Relaxed structures: P-43m Cu3VS4(110) on C2/m Zn2V2O7(021)

2 cells of Cu3VS4(110) on 2 of Zn2V2O7(021), with [1-10] along [11-2]; the film is strained by +4.2% and −1.6% in the plane and −1.1% along its normal. The learned potential PET-MAD placed the film on the substrate, for up to three pairs of terminations. DFT then relaxed up to 6 Å on each side of the interface, with the rest of the substrate held and the rest of the film rigid, and the same atoms of each slab alone.

The interface (36 Cu, 84 O, 48 S, 36 V and 24 Zn atoms), relaxed in r2SCAN+rVV10:
228
Lattice="4.4267 6.4144 0 -8.4696 6.4144 0 0 0 56" pbc="T T F"
O -3.42 5.713 6.634
O 3.028 5.713 6.634
O -5.553 4.731 8.029
O 0.895 4.731 8.029
V -3.593 5.232 8.119
V 2.855 5.232 8.119
O -6.79 7.348 8.08
O -0.342 7.348 8.08
Zn 1.151 2.752 8.444
O -3.49 3.383 8.396
Zn -0.87 9.166 8.444
O -5.511 9.797 8.396
O -1.8 5.158 8.678
O -3.821 11.573 8.678
V -6.717 5.83 8.781
V -0.268 5.83 8.781
Zn -2.253 2.13 8.994
Zn -4.274 8.544 8.994
O -4.038 6.627 9.146
O 2.41 6.627 9.146
O -0.398 2.641 9.6
O -2.419 9.055 9.6
O -6.402 5.936 10.48
O 0.046 5.936 10.48
O -2.477 2.116 11.055
O -4.498 8.53 11.055
Zn -4.509 6.421 11.16
Zn 1.939 6.421 11.16
V -0.273 2.527 11.345
V -2.294 8.942 11.345
O 1.443 2.941 11.523
O -3.202 4.928 11.54
O 3.246 4.928 11.54
O -0.578 9.356 11.523
O -0.305 0.972 11.917
O -2.327 7.386 11.917
V -3.368 3.301 11.992
V -5.389 9.715 11.992
Zn -7.597 5.775 12.059
Zn -1.149 5.775 12.059
O -0.956 3.747 12.384
O -2.978 10.161 12.384
O -5.629 6.456 12.847
O 0.819 6.456 12.847
O -3.224 3.057 13.661
O -5.246 9.471 13.661
O -1.354 5.757 14.133
O -3.375 12.172 14.133
Zn -1.203 3.712 14.443
Zn -3.224 10.127 14.443
V -5.504 6.202 14.524
V 0.944 6.202 14.524
O 0 2.147 14.697
O -2.022 8.562 14.697
O -3.825 6.567 14.844
O 2.623 6.567 14.844
O -5.629 4.573 14.992
O 0.819 4.573 14.992
V -0.125 0.518 15.165
Zn 2.022 3.008 15.245
V -2.147 6.932 15.165
Zn 0 9.422 15.245
O -6.297 7.377 15.556
O 0.151 7.377 15.556
O -2.405 3.663 16.028
O -4.426 10.078 16.028
O 0 0.264 16.841
O -2.022 6.679 16.841
O 1.871 2.965 17.313
O -0.151 9.379 17.313
Zn -6.448 7.334 17.623
Zn 0 7.334 17.623
V -2.28 3.409 17.704
V -4.301 9.824 17.704
O -5.246 5.769 17.877
O 1.202 5.769 17.877
O -0.601 3.775 18.025
O -2.623 10.189 18.025
O -4.426 8.194 18.172
O 2.022 8.194 18.172
V -5.371 4.14 18.345
V 1.077 4.14 18.345
Zn -3.224 6.63 18.426
Zn 3.224 6.63 18.426
O -3.073 4.585 18.736
O -5.095 10.999 18.736
O -7.65 7.285 19.208
O -1.202 7.285 19.208
O 1.202 3.886 20.021
O -0.819 10.3 20.021
O -3.666 6.615 20.496
O 3.124 6.521 20.557
O -2.25 2.822 20.839
Zn 3.047 4.509 20.82
Zn -3.225 4.581 20.761
V -0.968 6.938 20.86
V -7.594 7.13 20.896
O -4.019 9.491 20.959
O -1.307 5.277 21.238
O 0.67 7.116 21.322
O -5.972 7.747 21.391
O -3.048 11.97 21.415
V -4.247 7.883 21.5
Zn -2.111 10.217 21.475
V 2.365 7.787 21.57
O -1.864 8.133 21.73
Zn 0.046 3.89 21.758
O -0.084 1.869 21.863
O -4.232 4.203 22.384
O 1.877 4.298 22.461
O -3.996 7.771 23.247
O 2.31 7.827 23.34
O -2.249 10.18 23.478
Zn -2.079 8.22 23.761
O -0.32 3.716 23.911
O -1.074 6.525 23.916
V -4.479 4.171 24.025
O -4.616 11.392 23.973
V 2.25 4.444 24.155
Zn -0.398 1.772 24.263
Zn -5.609 7.624 24.315
O -7.425 6.968 24.365
Zn 0.74 7.387 24.405
O -5.365 5.615 24.462
V -2.881 11.542 24.508
O -0.327 8.958 24.644
O -2.879 4.489 24.652
V -1.193 5.002 24.717
O 1.428 5.677 24.936
O -6.165 9.366 25.091
O -2.937 11.008 25.989
O -0.814 5.237 26.309
Cu 1.386 2.432 26.731
S -0.772 1.823 26.885
S -4.565 5.426 27.207
Cu -2.387 5.527 27.267
V 0.308 1.099 28.712
S -6.104 8.36 28.694
S 0.319 8.621 28.702
Cu -1.884 2.586 28.781
S -3.661 11.788 28.774
Cu -5.921 6.08 28.913
V -3.878 4.35 28.974
S -1.739 4.834 29.256
S -0.694 1.796 30.555
Cu 1.383 2.791 30.61
S 1.55 5.093 30.749
Cu 3.718 5.915 30.675
Cu -0.656 9.12 30.684
S -5.007 5.044 30.75
S -2.744 8.206 30.79
Cu -2.907 5.907 30.889
S -6.003 8.542 32.53
V 2.542 4.329 32.557
Cu 0.49 5.993 32.568
V -1.679 7.524 32.596
S 0.389 8.278 32.556
Cu -3.811 9.139 32.575
S -3.838 11.443 32.574
S -1.675 5.316 32.662
S 1.525 5.075 34.383
Cu 3.636 5.969 34.423
S -2.71 8.282 34.383
Cu -0.599 9.176 34.423
S -0.692 1.866 34.504
Cu 1.418 2.766 34.462
S -4.927 5.073 34.504
Cu -2.817 5.973 34.462
V 0.333 1.122 36.31
Cu -1.768 2.758 36.314
V -3.902 4.329 36.31
S -1.819 5.06 36.309
Cu -6.003 5.966 36.314
S -6.053 8.268 36.309
S 0.484 8.536 36.312
S -3.751 11.743 36.312
S -0.689 1.868 38.118
S -4.923 5.075 38.118
Cu 1.422 2.762 38.158
S 1.521 5.073 38.24
Cu -2.812 5.969 38.158
Cu 3.632 5.973 38.197
S -2.714 8.28 38.24
Cu -0.603 9.18 38.197
V 2.546 4.329 40.045
S -1.73 5.329 40.048
Cu 0.446 5.966 40.049
V -1.689 7.536 40.045
S 0.395 8.268 40.044
S -5.965 8.536 40.048
Cu -3.789 9.173 40.049
S -3.84 11.475 40.044
Cu 1.418 2.766 41.932
S 1.525 5.075 41.853
Cu -2.817 5.973 41.932
Cu 3.636 5.969 41.894
S -2.71 8.282 41.853
Cu -0.599 9.176 41.894
S -0.692 1.866 41.975
S -4.927 5.073 41.975
V 0.333 1.122 43.781
Cu -1.768 2.758 43.784
V -3.902 4.329 43.781
S -1.819 5.06 43.779
Cu -6.003 5.966 43.784
S -6.053 8.268 43.779
S 0.484 8.536 43.783
S -3.751 11.743 43.783
S -0.692 1.862 45.587
S -4.927 5.069 45.587
Cu 3.592 5.974 45.65
Cu -0.642 9.181 45.65
Cu 1.449 2.709 45.669
S 1.504 5.025 45.719
Cu -2.786 5.916 45.669
S -2.731 8.233 45.719
S 0.474 8.261 47.419
S -3.761 11.468 47.419
V 2.544 4.316 47.531
Cu 0.453 5.962 47.517
V -1.691 7.524 47.531
Cu -3.782 9.169 47.517
S -1.752 5.384 47.62
S -5.987 8.591 47.62
Cu 3.553 6.108 48.925
Cu -0.681 9.315 48.925
S 1.611 5.227 49.329
S -2.624 8.434 49.329

The strained slab of P-43m Cu3VS4(110) alone (36 Cu, 48 S and 12 V atoms), relaxed in r2SCAN+rVV10:
96
Lattice="4.4267 6.4144 0 -8.4696 6.4144 0 0 0 35.84" pbc="T T F"
S -0.617 2.018 6.781
S -4.853 5.223 6.781
Cu 1.383 2.786 7.071
Cu -2.853 5.991 7.07
S 0.467 8.591 8.482
S -3.768 11.799 8.481
V 0.325 1.124 8.582
Cu -1.768 2.757 8.597
V -3.911 4.33 8.582
Cu -6.003 5.963 8.596
S -1.761 5.061 8.697
S -5.995 8.268 8.697
S -0.72 1.819 10.4
S -4.955 5.026 10.4
Cu 3.655 5.912 10.421
Cu -0.58 9.119 10.421
Cu 1.371 2.741 10.487
S 1.52 5.052 10.511
Cu -2.865 5.948 10.487
S -2.715 8.258 10.511
V 2.547 4.322 12.319
S -1.724 5.322 12.336
Cu 0.454 5.959 12.314
V -1.688 7.528 12.319
S 0.392 8.253 12.309
S -5.959 8.529 12.336
Cu -3.78 9.167 12.314
S -3.843 11.461 12.309
S 1.52 5.069 14.123
S -2.715 8.276 14.123
S -0.697 1.86 14.245
Cu 1.414 2.76 14.202
S -4.932 5.067 14.245
Cu -2.821 5.967 14.202
Cu 3.631 5.963 14.163
Cu -0.604 9.17 14.163
S -1.823 5.054 16.049
S -6.058 8.261 16.049
V 0.328 1.115 16.05
Cu -1.772 2.752 16.054
V -3.907 4.322 16.05
Cu -6.007 5.959 16.054
S 0.479 8.53 16.053
S -3.756 11.737 16.053
S -0.693 1.861 17.858
Cu 1.418 2.755 17.899
S -4.928 5.069 17.858
Cu -2.817 5.963 17.899
Cu 3.627 5.967 17.937
Cu -0.608 9.174 17.937
S 1.517 5.067 17.98
S -2.718 8.274 17.98
V 2.542 4.322 19.786
S -1.734 5.323 19.788
Cu 0.441 5.959 19.789
V -1.693 7.53 19.786
S 0.39 8.261 19.784
S -5.969 8.53 19.788
Cu -3.794 9.166 19.789
S -3.845 11.468 19.784
S 1.52 5.069 21.593
Cu 3.631 5.963 21.634
S -2.715 8.276 21.593
Cu -0.604 9.17 21.634
S -0.697 1.86 21.715
Cu 1.414 2.76 21.673
S -4.932 5.067 21.715
Cu -2.821 5.967 21.673
V 0.328 1.115 23.521
Cu -1.772 2.752 23.525
V -3.907 4.322 23.521
S -1.823 5.054 23.519
Cu -6.007 5.959 23.525
S -6.058 8.261 23.519
S 0.479 8.53 23.523
S -3.756 11.737 23.523
S -0.696 1.856 25.328
S -4.931 5.063 25.328
Cu 1.444 2.702 25.41
Cu -2.791 5.91 25.41
Cu 3.588 5.967 25.39
Cu -0.647 9.175 25.39
S 1.499 5.019 25.459
S -2.736 8.226 25.459
S 0.469 8.254 27.159
S -3.765 11.461 27.159
V 2.539 4.31 27.272
Cu 0.448 5.956 27.257
V -1.696 7.517 27.272
Cu -3.787 9.163 27.257
S -1.757 5.378 27.361
S -5.991 8.585 27.361
Cu 3.549 6.102 28.665
Cu -0.686 9.309 28.665
S 1.607 5.221 29.07
S -2.628 8.428 29.07
